Relaxed structures from a DFT study of the fcc Ir(111) / MnP-type NiSi(010) junction

They can include metastable forms and reference structures, such as a clean host or a free molecule. Learned potentials proposed many of the starting structures, and made any amorphous part.

The stack (Ir65Ni42Si42), relaxed in r2SCAN under constraints:
149
Lattice="7.3765 0 0 2.6881 11.4336 0 0 0 35" pbc="T T F"
Ir 3.096 0.554 6.5
Ir 0.466 1.434 6.5
Ir 5.212 2.313 6.5
Ir 2.582 3.193 6.5
Ir 7.328 4.072 6.5
Ir 4.698 4.952 6.5
Ir 2.067 5.832 6.5
Ir 6.814 6.711 6.5
Ir 4.183 7.591 6.5
Ir 8.929 8.47 6.5
Ir 6.299 9.35 6.5
Ir 3.669 10.229 6.5
Ir 8.415 11.109 6.5
Ir 1.528 0.268 8.712
Ir 6.274 1.147 8.712
Ir 3.644 2.027 8.712
Ir 1.013 2.906 8.712
Ir 5.76 3.786 8.712
Ir 3.129 4.665 8.712
Ir 7.875 5.545 8.712
Ir 5.245 6.424 8.712
Ir 2.615 7.304 8.712
Ir 7.361 8.183 8.712
Ir 4.731 9.063 8.712
Ir 9.477 9.942 8.712
Ir 6.846 10.822 8.712
Ir 4.707 0.855 10.908
Ir 2.071 1.744 10.908
Ir 6.81 2.622 10.914
Ir 4.186 3.494 10.904
Ir 1.561 4.376 10.894
Ir 6.317 5.264 10.906
Ir 3.684 6.137 10.896
Ir 8.427 7.018 10.9
Ir 5.796 7.9 10.894
Ir 3.155 8.775 10.892
Ir 7.913 9.651 10.894
Ir 5.275 10.541 10.906
Ir 10.019 11.419 10.906
Ir 3.118 0.586 13.11
Ir 0.493 1.463 13.121
Ir 5.224 2.328 13.125
Ir 2.619 3.211 13.132
Ir 7.38 4.113 13.113
Ir 4.749 4.949 13.093
Ir 2.127 5.85 13.09
Ir 6.858 6.738 13.12
Ir 4.23 7.615 13.089
Ir 8.96 8.486 13.113
Ir 6.354 9.377 13.102
Ir 3.686 10.236 13.111
Ir 8.456 11.104 13.122
Ir 1.534 0.277 15.289
Ir 6.279 1.129 15.298
Ir 3.224 4.708 15.339
Ir 7.972 5.591 15.268
Ir 5.303 6.436 15.326
Ir 2.666 7.301 15.283
Ir 4.789 9.082 15.255
Ir 6.87 10.866 15.271
Ir 3.626 2.026 15.417
Ir 1.005 2.943 15.429
Ir 5.873 3.738 15.385
Ir 7.349 8.234 15.519
Ir 9.565 9.909 15.534
Si 5.154 4.951 17.202
Si 2.485 3.529 17.254
Si 5.837 7.554 17.336
Si 8.868 8.16 17.312
Si 2.352 0.52 17.417
Si 9.413 11.356 17.372
Ni 4.569 0.826 17.496
Ni 6.66 2.26 17.471
Ni 7.631 4.504 17.49
Ni 2.493 5.941 17.466
Ni 3.7 8.52 17.477
Ni 6.027 9.821 17.464
Si 8.334 6.122 19.048
Ni 0.713 0.689 19.092
Ni 2.84 2.158 19.065
Si 5.092 2.424 19.081
Si 8.022 2.993 19.132
Ni 3.962 4.514 19.074
Ni 6.097 5.978 19.084
Si 3.91 6.855 19.059
Ni 7.374 8.295 19.078
Ni 9.541 9.759 19.119
Si 4.421 9.986 19.078
Si 7.419 10.627 19.08
Si 2.221 0.541 20.777
Ni 4.433 0.777 20.765
Ni 6.58 2.199 20.815
Si 2.54 3.713 20.771
Si 5.518 4.362 20.754
Ni 7.747 4.579 20.797
Ni 2.525 6.009 20.764
Si 5.89 7.531 20.767
Si 8.885 8.15 20.761
Ni 3.735 8.394 20.785
Ni 5.927 9.821 20.777
Si 9.283 11.342 20.768
Si 3.999 6.813 22.45
Ni 9.53 9.762 22.448
Ni 0.662 0.704 22.456
Ni 2.819 2.139 22.452
Si 5.029 2.374 22.464
Si 8.039 3 22.465
Ni 3.999 4.521 22.453
Ni 6.162 5.952 22.452
Si 8.385 6.184 22.459
Ni 7.359 8.332 22.452
Si 4.376 9.988 22.453
Si 7.373 10.629 22.452
Si 2.187 0.545 24.135
Ni 4.408 0.766 24.135
Ni 6.574 2.198 24.135
Si 2.554 3.716 24.135
Si 5.542 4.356 24.135
Ni 7.763 4.577 24.135
Ni 2.552 6.009 24.135
Si 5.909 7.527 24.135
Si 8.897 8.168 24.135
Ni 3.741 8.388 24.135
Ni 5.907 9.821 24.135
Si 9.264 11.338 24.135
Ni 0.655 0.711 25.822
Ni 2.82 2.143 25.822
Si 5.041 2.364 25.822
Si 8.029 3.005 25.822
Ni 4.01 4.522 25.822
Ni 6.175 5.954 25.822
Si 8.396 6.175 25.822
Si 4.008 6.816 25.822
Ni 7.364 8.333 25.822
Ni 9.53 9.766 25.822
Si 4.375 9.986 25.822
Si 7.363 10.627 25.822
Si 2.187 0.545 27.51
Ni 4.408 0.766 27.51
Ni 6.574 2.198 27.51
Si 2.554 3.716 27.51
Si 5.542 4.356 27.51
Ni 7.763 4.577 27.51
Ni 2.552 6.009 27.51
Si 5.909 7.527 27.51
Si 8.897 8.168 27.51
Ni 3.741 8.388 27.51
Ni 5.907 9.821 27.51
Si 9.264 11.338 27.51

The stack (Ir65Ni42Si42), relaxed in r2SCAN under constraints:
149
Lattice="7.3765 0 0 2.6881 11.4336 0 0 0 35" pbc="T T F"
Ir 3.096 0.554 6.5
Ir 0.466 1.434 6.5
Ir 5.212 2.313 6.5
Ir 2.582 3.193 6.5
Ir 7.328 4.072 6.5
Ir 4.698 4.952 6.5
Ir 2.067 5.832 6.5
Ir 6.814 6.711 6.5
Ir 4.183 7.591 6.5
Ir 8.929 8.47 6.5
Ir 6.299 9.35 6.5
Ir 3.669 10.229 6.5
Ir 8.415 11.109 6.5
Ir 1.528 0.268 8.712
Ir 6.274 1.147 8.712
Ir 3.644 2.027 8.712
Ir 1.013 2.906 8.712
Ir 5.76 3.786 8.712
Ir 3.129 4.665 8.712
Ir 7.875 5.545 8.712
Ir 5.245 6.424 8.712
Ir 2.615 7.304 8.712
Ir 7.361 8.183 8.712
Ir 4.731 9.063 8.712
Ir 9.477 9.942 8.712
Ir 6.846 10.822 8.712
Ir 4.708 0.861 10.902
Ir 2.076 1.745 10.902
Ir 6.823 2.613 10.895
Ir 4.192 3.498 10.894
Ir 1.556 4.383 10.908
Ir 6.306 5.261 10.905
Ir 3.679 6.137 10.897
Ir 8.424 7.022 10.916
Ir 5.797 7.899 10.908
Ir 3.157 8.778 10.902
Ir 7.908 9.656 10.895
Ir 5.28 10.537 10.9
Ir 10.028 11.411 10.891
Ir 3.138 0.566 13.115
Ir 0.504 1.441 13.1
Ir 5.242 2.339 13.102
Ir 2.632 3.225 13.113
Ir 7.336 4.077 13.099
Ir 4.737 4.953 13.115
Ir 2.113 5.865 13.104
Ir 6.861 6.721 13.128
Ir 4.212 7.618 13.093
Ir 8.955 8.499 13.139
Ir 6.356 9.374 13.117
Ir 3.706 10.238 13.111
Ir 8.477 11.13 13.098
Ir 6.307 1.183 15.278
Ir 1.039 2.918 15.271
Ir 7.943 5.501 15.306
Ir 5.269 6.447 15.256
Ir 2.647 7.314 15.271
Ir 4.807 9.038 15.334
Ir 6.948 10.851 15.262
Ir 1.589 0.281 15.372
Ir 3.628 2.028 15.373
Ir 3.166 4.72 15.355
Ir 5.772 3.798 15.523
Ir 9.552 9.978 15.5
Ir 7.356 8.179 15.569
Si 3.934 10.172 17.222
Si 1.928 1.711 17.253
Si 4.873 2.157 17.327
Si 5.082 5.265 17.319
Si 8.025 6.531 17.346
Ni 1.713 4.092 17.415
Si 8.471 9.143 17.436
Ni 5.83 0.004 17.474
Ni 7.071 2.549 17.479
Ni 5.259 7.638 17.474
Ni 6.286 9.963 17.515
Ni 2.984 6.281 17.572
Ni 2.021 0.036 19.064
Si 4.263 0.158 19.053
Si 7.256 0.91 19.056
Ni 3.271 2.336 19.055
Ni 5.392 3.79 19.089
Si 7.636 4.08 19.114
Si 3.214 4.634 19.082
Ni 6.574 6.17 19.111
Si 3.673 7.881 19.072
Ni 2.603 10.011 19.093
Ni 8.796 7.664 19.176
Si 6.564 8.47 19.182
Ni 5.809 0.076 20.769
Si 1.792 1.58 20.761
Si 4.773 2.203 20.766
Ni 6.998 2.444 20.779
Ni 1.79 3.867 20.812
Si 5.13 5.367 20.779
Si 8.132 6.015 20.781
Ni 2.986 6.247 20.77
Ni 5.135 7.67 20.832
Si 8.499 9.232 20.805
Si 4.114 9.847 20.779
Ni 6.331 10.076 20.829
Ni 2.052 0.009 22.462
Si 4.277 0.241 22.469
Si 7.267 0.871 22.459
Ni 3.244 2.377 22.464
Ni 5.404 3.807 22.462
Si 7.619 4.036 22.473
Si 3.247 4.678 22.464
Ni 6.597 6.185 22.47
Ni 8.76 7.622 22.462
Si 3.593 7.853 22.476
Si 6.605 8.48 22.477
Ni 2.578 10.013 22.469
Ni 5.81 0.059 24.147
Si 1.79 1.577 24.147
Si 4.778 2.217 24.147
Ni 6.999 2.438 24.147
Ni 1.788 3.87 24.147
Si 5.145 5.388 24.147
Si 8.133 6.029 24.147
Ni 2.977 6.25 24.147
Ni 5.143 7.682 24.147
Si 8.5 9.199 24.147
Si 4.111 9.84 24.147
Ni 6.332 10.061 24.147
Ni 2.056 0.004 25.835
Si 4.277 0.225 25.835
Si 7.265 0.866 25.835
Ni 3.245 2.383 25.835
Ni 5.411 3.815 25.835
Si 7.632 4.036 25.835
Si 3.243 4.677 25.835
Ni 6.6 6.195 25.835
Ni 8.766 7.627 25.835
Si 3.61 7.848 25.835
Si 6.598 8.488 25.835
Ni 2.579 10.006 25.835
Ni 5.81 0.059 27.522
Si 1.79 1.577 27.522
Si 4.778 2.217 27.522
Ni 6.999 2.438 27.522
Ni 1.788 3.87 27.522
Si 5.145 5.388 27.522
Si 8.133 6.029 27.522
Ni 2.977 6.25 27.522
Ni 5.143 7.682 27.522
Si 8.5 9.199 27.522
Si 4.111 9.84 27.522
Ni 6.332 10.061 27.522

The stack (Ir65Ni42Si42), relaxed in r2SCAN under constraints:
149
Lattice="7.3765 0 0 2.6881 11.4336 0 0 0 35" pbc="T T F"
Ir 3.096 0.554 6.5
Ir 0.466 1.434 6.5
Ir 5.212 2.313 6.5
Ir 2.582 3.193 6.5
Ir 7.328 4.072 6.5
Ir 4.698 4.952 6.5
Ir 2.067 5.832 6.5
Ir 6.814 6.711 6.5
Ir 4.183 7.591 6.5
Ir 8.929 8.47 6.5
Ir 6.299 9.35 6.5
Ir 3.669 10.229 6.5
Ir 8.415 11.109 6.5
Ir 1.528 0.268 8.712
Ir 6.274 1.147 8.712
Ir 3.644 2.027 8.712
Ir 1.013 2.906 8.712
Ir 5.76 3.786 8.712
Ir 3.129 4.665 8.712
Ir 7.875 5.545 8.712
Ir 5.245 6.424 8.712
Ir 2.615 7.304 8.712
Ir 7.361 8.183 8.712
Ir 4.731 9.063 8.712
Ir 9.477 9.942 8.712
Ir 6.846 10.822 8.712
Ir 4.703 0.872 10.908
Ir 2.071 1.744 10.907
Ir 6.822 2.616 10.917
Ir 4.193 3.498 10.89
Ir 1.555 4.389 10.906
Ir 6.32 5.253 10.894
Ir 3.694 6.138 10.899
Ir 8.423 7.018 10.894
Ir 5.787 7.893 10.9
Ir 3.167 8.767 10.897
Ir 7.911 9.659 10.889
Ir 5.274 10.537 10.906
Ir 10.034 11.415 10.903
Ir 3.112 0.578 13.121
Ir 0.503 1.447 13.117
Ir 5.235 2.343 13.145
Ir 2.621 3.236 13.088
Ir 7.381 4.074 13.143
Ir 4.751 4.967 13.089
Ir 2.13 5.865 13.105
Ir 6.865 6.727 13.1
Ir 4.221 7.603 13.147
Ir 8.971 8.492 13.102
Ir 6.336 9.367 13.085
Ir 3.715 10.222 13.115
Ir 8.443 11.127 13.078
Ir 1.509 0.254 15.286
Ir 6.255 1.141 15.334
Ir 3.228 4.707 15.285
Ir 7.951 5.559 15.303
Ir 5.326 6.4 15.269
Ir 7.381 8.189 15.263
Ir 9.506 9.965 15.278
Ir 6.883 10.851 15.318
Ir 3.615 2.088 15.396
Ir 1.084 2.886 15.415
Ir 5.854 3.807 15.426
Ir 2.594 7.368 15.533
Ir 4.798 9.041 15.512
Si 4.306 0.888 17.226
Si 7.007 2.301 17.265
Si 3.308 9.119 17.324
Si 6.334 9.722 17.315
Si 7.126 5.334 17.428
Si 2.731 5.907 17.352
Ni 1.853 1.347 17.491
Ni 2.828 3.589 17.473
Ni 4.915 5.023 17.508
Ni 6.132 7.465 17.463
Ni 8.47 8.767 17.484
Ni 9.684 11.329 17.452
Si 3.836 11.155 19.049
Ni 5.523 1.322 19.08
Si 1.467 2.86 19.134
Si 4.391 3.416 19.082
Ni 6.644 3.684 19.065
Ni 1.393 5.158 19.093
Si 4.75 6.651 19.083
Si 7.747 7.296 19.076
Ni 2.628 7.515 19.115
Ni 4.797 8.981 19.085
Si 8.263 10.422 19.063
Ni 6.074 11.29 19.089
Ni 1.737 1.265 20.793
Si 3.966 1.48 20.757
Si 6.945 2.13 20.772
Ni 2.907 3.644 20.82
Ni 5.05 5.066 20.764
Si 7.264 5.301 20.778
Si 2.889 5.937 20.768
Ni 6.246 7.454 20.779
Ni 8.439 8.881 20.787
Si 3.287 9.124 20.763
Si 6.283 9.743 20.771
Ni 9.649 11.267 20.767
Ni 5.487 1.321 22.455
Si 1.448 2.841 22.465
Si 4.458 3.469 22.466
Ni 6.668 3.703 22.453
Ni 1.447 5.138 22.457
Si 4.8 6.645 22.453
Si 7.799 7.287 22.455
Ni 2.644 7.514 22.45
Ni 4.815 8.943 22.454
Si 8.175 10.463 22.452
Si 3.79 11.093 22.46
Ni 6.012 11.324 22.455
Ni 1.724 1.265 24.136
Si 3.945 1.486 24.136
Si 6.933 2.127 24.136
Ni 2.913 3.644 24.136
Ni 5.079 5.076 24.136
Si 7.3 5.297 24.136
Si 2.911 5.938 24.136
Ni 6.268 7.455 24.136
Ni 8.434 8.887 24.136
Si 3.278 9.108 24.136
Si 6.266 9.749 24.136
Ni 9.623 11.267 24.136
Ni 5.478 1.32 25.824
Si 1.458 2.838 25.824
Si 4.446 3.478 25.824
Ni 6.667 3.699 25.824
Ni 1.456 5.131 25.824
Si 4.813 6.649 25.824
Si 7.801 7.289 25.824
Ni 2.645 7.51 25.824
Ni 4.811 8.942 25.824
Si 8.168 10.46 25.824
Si 3.779 11.101 25.824
Ni 6 11.322 25.824
Ni 1.724 1.265 27.511
Si 3.945 1.486 27.511
Si 6.933 2.127 27.511
Ni 2.913 3.644 27.511
Ni 5.079 5.076 27.511
Si 7.3 5.297 27.511
Si 2.911 5.938 27.511
Ni 6.268 7.455 27.511
Ni 8.434 8.887 27.511
Si 3.278 9.108 27.511
Si 6.266 9.749 27.511
Ni 9.623 11.267 27.511

The stack (Ir65Ni43Si43), relaxed in r2SCAN under constraints:
151
Lattice="7.3765 0 0 2.6881 11.4336 0 0 0 35" pbc="T T F"
Ir 3.096 0.554 6.5
Ir 0.466 1.434 6.5
Ir 5.212 2.313 6.5
Ir 2.582 3.193 6.5
Ir 7.328 4.072 6.5
Ir 4.698 4.952 6.5
Ir 2.067 5.832 6.5
Ir 6.814 6.711 6.5
Ir 4.183 7.591 6.5
Ir 8.929 8.47 6.5
Ir 6.299 9.35 6.5
Ir 3.669 10.229 6.5
Ir 8.415 11.109 6.5
Ir 1.528 0.268 8.712
Ir 6.274 1.147 8.712
Ir 3.644 2.027 8.712
Ir 1.013 2.906 8.712
Ir 5.76 3.786 8.712
Ir 3.129 4.665 8.712
Ir 7.875 5.545 8.712
Ir 5.245 6.424 8.712
Ir 2.615 7.304 8.712
Ir 7.361 8.183 8.712
Ir 4.731 9.063 8.712
Ir 9.477 9.942 8.712
Ir 6.846 10.822 8.712
Ir 4.704 0.862 10.908
Ir 2.083 1.737 10.902
Ir 6.833 2.623 10.91
Ir 4.206 3.496 10.898
Ir 1.567 4.373 10.907
Ir 6.314 5.256 10.893
Ir 3.669 6.137 10.891
Ir 8.428 7.012 10.894
Ir 5.799 7.896 10.895
Ir 3.157 8.777 10.904
Ir 7.903 9.659 10.907
Ir 5.278 10.534 10.906
Ir 10.016 11.419 10.906
Ir 3.137 0.564 13.143
Ir 0.514 1.455 13.119
Ir 5.27 2.321 13.116
Ir 2.633 3.211 13.103
Ir 7.387 4.087 13.114
Ir 4.738 4.98 13.091
Ir 2.097 5.839 13.1
Ir 6.872 6.733 13.112
Ir 4.218 7.593 13.087
Ir 8.945 8.485 13.11
Ir 6.335 9.368 13.102
Ir 3.691 10.254 13.11
Ir 8.441 11.128 13.116
Ir 1.521 0.27 15.303
Ir 3.718 2.027 15.317
Ir 5.812 3.854 15.253
Ir 5.309 6.426 15.261
Ir 7.374 8.213 15.3
Ir 4.732 9.082 15.271
Ir 9.513 9.948 15.308
Ir 1.064 2.929 15.419
Ir 3.182 4.701 15.366
Ir 2.635 7.347 15.373
Ir 6.329 1.175 15.506
Ir 7.886 5.596 15.509
Ir 6.791 10.82 15.523
Si 2.918 3.189 17.219
Si 2.213 5.911 17.238
Ni 4.429 7.544 17.3
Si 5.049 0.492 17.379
Si 0.433 1.843 17.393
Ni 5.273 2.776 17.408
Si 6.821 4.578 17.399
Si 2.611 8.702 17.398
Si 5.773 9.341 17.366
Ni 2.725 0.763 17.477
Ni 4.526 5.149 17.608
Ni 6.814 6.904 17.553
Ni 7.948 9.523 17.588
Ni 2.694 11.035 17.564
Ni 7.048 3.06 19.226
Ni 8.214 5.457 19.156
Ni 2.964 6.851 19.237
Si 5.261 6.867 19.235
Si 8.191 7.801 19.164
Ni 4.186 9.22 19.176
Si 1.482 0.094 19.259
Si 1.863 3.326 19.316
Ni 6.331 10.636 19.286
Ni 4.782 1.508 19.416
Si 4.84 3.81 19.397
Si 8.623 10.892 19.387
Si 6.407 1.453 20.949
Si 6.771 4.623 20.908
Si 2.34 5.295 20.907
Ni 6.761 6.928 20.922
Si 2.748 8.416 20.909
Si 5.694 9.05 20.89
Si 3.353 0.785 20.976
Ni 1.231 1.672 20.964
Ni 3.368 3.105 21.002
Ni 4.581 5.479 20.989
Ni 7.944 9.278 20.951
Ni 2.773 10.702 21.003
Ni 4.854 1.604 22.635
Ni 7.012 3.041 22.639
Si 4.863 3.901 22.643
Ni 8.195 5.423 22.616
Ni 2.99 6.849 22.625
Si 5.226 7.084 22.627
Si 8.21 7.714 22.63
Ni 4.188 9.21 22.63
Ni 6.343 10.644 22.628
Si 8.564 10.883 22.645
Si 1.507 0.082 22.657
Si 1.843 3.288 22.654
Si 3.397 0.801 24.316
Si 6.385 1.442 24.316
Ni 1.229 1.663 24.316
Ni 3.395 3.095 24.316
Si 6.752 4.612 24.316
Si 2.363 5.253 24.316
Ni 4.584 5.474 24.316
Ni 6.75 6.906 24.316
Si 2.73 8.424 24.316
Si 5.718 9.064 24.316
Ni 7.939 9.285 24.316
Ni 2.728 10.717 24.316
Si 1.495 0.09 26.003
Ni 4.852 1.608 26.003
Ni 7.018 3.04 26.003
Si 1.862 3.261 26.003
Si 4.85 3.901 26.003
Ni 8.207 5.419 26.003
Ni 2.996 6.851 26.003
Si 5.217 7.072 26.003
Si 8.205 7.713 26.003
Ni 4.185 9.23 26.003
Ni 6.351 10.662 26.003
Si 8.572 10.883 26.003
Si 3.397 0.801 27.69
Si 6.385 1.442 27.69
Ni 1.229 1.663 27.69
Ni 3.395 3.095 27.69
Si 6.752 4.612 27.69
Si 2.363 5.253 27.69
Ni 4.584 5.474 27.69
Ni 6.75 6.906 27.69
Si 2.73 8.424 27.69
Si 5.718 9.064 27.69
Ni 7.939 9.285 27.69
Ni 2.728 10.717 27.69

The stack (Ir64Ni42Si42), relaxed in r2SCAN under constraints:
148
Lattice="7.3765 0 0 2.6881 11.4336 0 0 0 35" pbc="T T F"
Ir 3.096 0.554 6.5
Ir 0.466 1.434 6.5
Ir 5.212 2.313 6.5
Ir 2.582 3.193 6.5
Ir 7.328 4.072 6.5
Ir 4.698 4.952 6.5
Ir 2.067 5.832 6.5
Ir 6.814 6.711 6.5
Ir 4.183 7.591 6.5
Ir 8.929 8.47 6.5
Ir 6.299 9.35 6.5
Ir 3.669 10.229 6.5
Ir 8.415 11.109 6.5
Ir 1.528 0.268 8.712
Ir 6.274 1.147 8.712
Ir 3.644 2.027 8.712
Ir 1.013 2.906 8.712
Ir 5.76 3.786 8.712
Ir 3.129 4.665 8.712
Ir 7.875 5.545 8.712
Ir 5.245 6.424 8.712
Ir 2.615 7.304 8.712
Ir 7.361 8.183 8.712
Ir 4.731 9.063 8.712
Ir 9.477 9.942 8.712
Ir 6.846 10.822 8.712
Ir 4.702 0.86 10.902
Ir 2.075 1.732 10.905
Ir 6.819 2.626 10.897
Ir 4.178 3.503 10.907
Ir 1.559 4.382 10.905
Ir 6.306 5.259 10.899
Ir 3.695 6.145 10.91
Ir 8.435 7.02 10.898
Ir 5.794 7.893 10.907
Ir 3.171 8.776 10.896
Ir 7.9 9.655 10.897
Ir 5.288 10.529 10.89
Ir 10.021 11.422 10.903
Ir 3.144 0.55 13.113
Ir 0.478 1.47 13.102
Ir 5.242 2.352 13.109
Ir 2.583 3.203 13.114
Ir 7.352 4.098 13.13
Ir 4.76 5.004 13.128
Ir 2.164 5.832 13.097
Ir 6.833 6.725 13.123
Ir 4.237 7.597 13.148
Ir 8.985 8.495 13.086
Ir 6.324 9.345 13.121
Ir 3.738 10.257 13.086
Ir 8.45 11.114 13.107
Ir 7.969 5.59 15.241
Ir 9.577 9.972 15.233
Ir 1.544 0.303 15.266
Ir 6.262 1.173 15.319
Ir 3.659 2.019 15.266
Ir 3.223 4.618 15.344
Ir 2.652 7.321 15.344
Ir 7.445 8.158 15.261
Ir 5.765 3.859 15.351
Ir 1.001 2.915 15.459
Ir 4.789 9.12 15.455
Ir 6.951 10.776 15.477
Si 7.355 4.446 17.191
Si 2.772 5.826 17.226
Si 6.374 9.031 17.236
Si 4.367 0.854 17.275
Si 3.445 8.367 17.306
Si 7.312 1.365 17.35
Ni 4.171 3.187 17.41
Ni 5.202 5.441 17.379
Ni 7.566 6.838 17.442
Ni 3.559 10.638 17.446
Ni 2.133 1.704 17.458
Ni 8.639 9.301 17.465
Si 2.289 0.07 19.028
Ni 5.659 1.583 19.033
Ni 7.758 3.047 19.001
Si 2.632 3.303 19.042
Si 5.576 3.914 19.027
Si 5.955 6.999 18.984
Ni 4.957 9.176 19.047
Ni 7.097 10.649 19.037
Si 9.343 10.844 19.029
Ni 1.54 5.387 19.068
Ni 3.723 6.849 19.069
Si 8.909 7.714 19.084
Si 4.165 0.787 20.704
Si 7.161 1.426 20.718
Ni 1.998 1.658 20.71
Ni 4.155 3.083 20.745
Si 7.477 4.583 20.724
Si 3.104 5.232 20.721
Ni 5.326 5.458 20.746
Ni 7.476 6.882 20.731
Si 3.475 8.416 20.732
Si 6.468 9.036 20.717
Ni 3.492 10.708 20.727
Ni 8.687 9.28 20.759
Si 2.257 0.081 22.4
Ni 5.608 1.587 22.401
Ni 7.768 3.019 22.403
Si 2.608 3.245 22.408
Si 5.607 3.88 22.416
Ni 1.573 5.398 22.405
Ni 3.739 6.83 22.411
Si 5.957 7.067 22.414
Si 8.954 7.688 22.409
Ni 4.935 9.218 22.406
Ni 7.102 10.648 22.4
Si 9.324 10.88 22.408
Si 4.148 0.786 24.087
Si 7.136 1.427 24.087
Ni 1.981 1.648 24.087
Ni 4.146 3.08 24.087
Si 7.503 4.597 24.087
Si 3.115 5.238 24.087
Ni 5.336 5.459 24.087
Ni 7.501 6.891 24.087
Si 3.482 8.409 24.087
Si 6.47 9.049 24.087
Ni 8.691 9.27 24.087
Ni 3.48 10.702 24.087
Si 2.247 0.075 25.774
Ni 5.604 1.593 25.774
Ni 7.769 3.025 25.774
Si 2.614 3.246 25.774
Si 5.602 3.886 25.774
Ni 1.582 5.404 25.774
Ni 3.748 6.836 25.774
Si 5.969 7.057 25.774
Si 8.957 7.698 25.774
Ni 4.937 9.215 25.774
Ni 7.103 10.647 25.774
Si 9.324 10.868 25.774
Si 4.148 0.786 27.461
Si 7.136 1.427 27.461
Ni 1.981 1.648 27.461
Ni 4.146 3.08 27.461
Si 7.503 4.597 27.461
Si 3.115 5.238 27.461
Ni 5.336 5.459 27.461
Ni 7.501 6.891 27.461
Si 3.482 8.409 27.461
Si 6.47 9.049 27.461
Ni 8.691 9.27 27.461
Ni 3.48 10.702 27.461

The stack (Ir64Ni42Si42), relaxed in r2SCAN under constraints:
148
Lattice="7.3765 0 0 2.6881 11.4336 0 0 0 35" pbc="T T F"
Ir 3.096 0.554 6.5
Ir 0.466 1.434 6.5
Ir 5.212 2.313 6.5
Ir 2.582 3.193 6.5
Ir 7.328 4.072 6.5
Ir 4.698 4.952 6.5
Ir 2.067 5.832 6.5
Ir 6.814 6.711 6.5
Ir 4.183 7.591 6.5
Ir 8.929 8.47 6.5
Ir 6.299 9.35 6.5
Ir 3.669 10.229 6.5
Ir 8.415 11.109 6.5
Ir 1.528 0.268 8.712
Ir 6.274 1.147 8.712
Ir 3.644 2.027 8.712
Ir 1.013 2.906 8.712
Ir 5.76 3.786 8.712
Ir 3.129 4.665 8.712
Ir 7.875 5.545 8.712
Ir 5.245 6.424 8.712
Ir 2.615 7.304 8.712
Ir 7.361 8.183 8.712
Ir 4.731 9.063 8.712
Ir 9.477 9.942 8.712
Ir 6.846 10.822 8.712
Ir 4.704 0.858 10.892
Ir 2.076 1.743 10.892
Ir 6.826 2.629 10.898
Ir 4.193 3.507 10.909
Ir 1.562 4.373 10.907
Ir 6.307 5.264 10.91
Ir 3.676 6.139 10.912
Ir 8.418 7.014 10.906
Ir 5.791 7.898 10.893
Ir 3.167 8.775 10.903
Ir 7.909 9.651 10.886
Ir 5.278 10.539 10.899
Ir 10.024 11.424 10.898
Ir 3.111 0.597 13.106
Ir 0.522 1.481 13.106
Ir 5.235 2.323 13.093
Ir 2.597 3.192 13.142
Ir 7.369 4.081 13.128
Ir 4.733 4.968 13.139
Ir 2.086 5.843 13.11
Ir 6.85 6.736 13.135
Ir 4.251 7.614 13.124
Ir 8.974 8.478 13.106
Ir 6.352 9.37 13.088
Ir 3.709 10.248 13.109
Ir 8.451 11.116 13.082
Ir 6.278 1.172 15.236
Ir 1.512 0.317 15.349
Ir 5.825 3.744 15.259
Ir 3.116 4.666 15.285
Ir 7.931 5.506 15.266
Ir 4.837 9.122 15.265
Ir 9.544 9.981 15.328
Ir 6.893 10.841 15.262
Ir 2.716 7.269 15.35
Ir 3.711 2.026 15.484
Ir 7.456 8.193 15.453
Ir 5.265 6.431 15.568
Si 2.86 0.459 17.249
Si 9.279 8.487 17.184
Si 9.98 11.393 17.217
Ni 7.191 2.347 17.292
Si 3.282 3.519 17.333
Si 6.278 4.706 17.28
Si 6.449 7.389 17.418
Ni 5.076 0.795 17.457
Ni 1.188 4.567 17.489
Ni 3.338 5.912 17.462
Ni 4.285 8.217 17.519
Ni 6.534 9.69 17.463
Ni 1.315 0.611 19.001
Si 5.754 2.329 19.024
Si 1.307 2.909 18.998
Ni 2.739 9.726 19.034
Si 4.974 9.866 19.026
Si 7.975 10.595 19.027
Ni 3.488 2.04 19.085
Ni 4.7 4.415 19.055
Ni 6.861 5.92 19.138
Si 1.739 6.142 19.054
Ni 8.012 8.259 19.065
Si 4.635 6.714 19.165
Si 2.826 0.464 20.721
Ni 5.063 0.703 20.737
Ni 7.25 2.125 20.745
Si 3.214 3.626 20.735
Si 6.221 4.261 20.74
Ni 1.069 4.501 20.726
Si 2.167 8.105 20.742
Ni 6.543 9.768 20.732
Si 9.914 11.274 20.723
Ni 3.206 5.923 20.805
Si 6.553 7.489 20.776
Ni 4.382 8.332 20.795
Ni 1.308 0.637 22.423
Ni 3.477 2.064 22.419
Si 5.699 2.288 22.422
Si 1.319 2.935 22.421
Ni 4.672 4.437 22.425
Ni 6.827 5.876 22.422
Si 1.656 6.108 22.44
Si 4.673 6.734 22.442
Ni 8.015 8.271 22.433
Ni 2.8 9.7 22.424
Si 5.023 9.934 22.433
Si 8.014 10.565 22.415
Si 2.844 0.474 24.107
Ni 5.065 0.695 24.107
Ni 7.231 2.127 24.107
Si 3.211 3.645 24.107
Si 6.199 4.285 24.107
Ni 8.42 4.506 24.107
Ni 3.209 5.938 24.107
Si 6.566 7.456 24.107
Si 2.178 8.097 24.107
Ni 4.399 8.317 24.107
Ni 6.564 9.75 24.107
Si 9.921 11.267 24.107
Ni 1.312 0.64 25.794
Ni 3.478 2.072 25.794
Si 5.699 2.293 25.794
Si 1.31 2.934 25.794
Ni 4.667 4.451 25.794
Ni 6.832 5.883 25.794
Si 1.677 6.104 25.794
Si 4.665 6.745 25.794
Ni 8.022 8.262 25.794
Ni 2.811 9.695 25.794
Si 5.032 9.915 25.794
Si 8.02 10.556 25.794
Si 2.844 0.474 27.481
Ni 5.065 0.695 27.481
Ni 7.231 2.127 27.481
Si 3.211 3.645 27.481
Si 6.199 4.285 27.481
Ni 8.42 4.506 27.481
Ni 3.209 5.938 27.481
Si 6.566 7.456 27.481
Si 2.178 8.097 27.481
Ni 4.399 8.317 27.481
Ni 6.564 9.75 27.481
Si 9.921 11.267 27.481
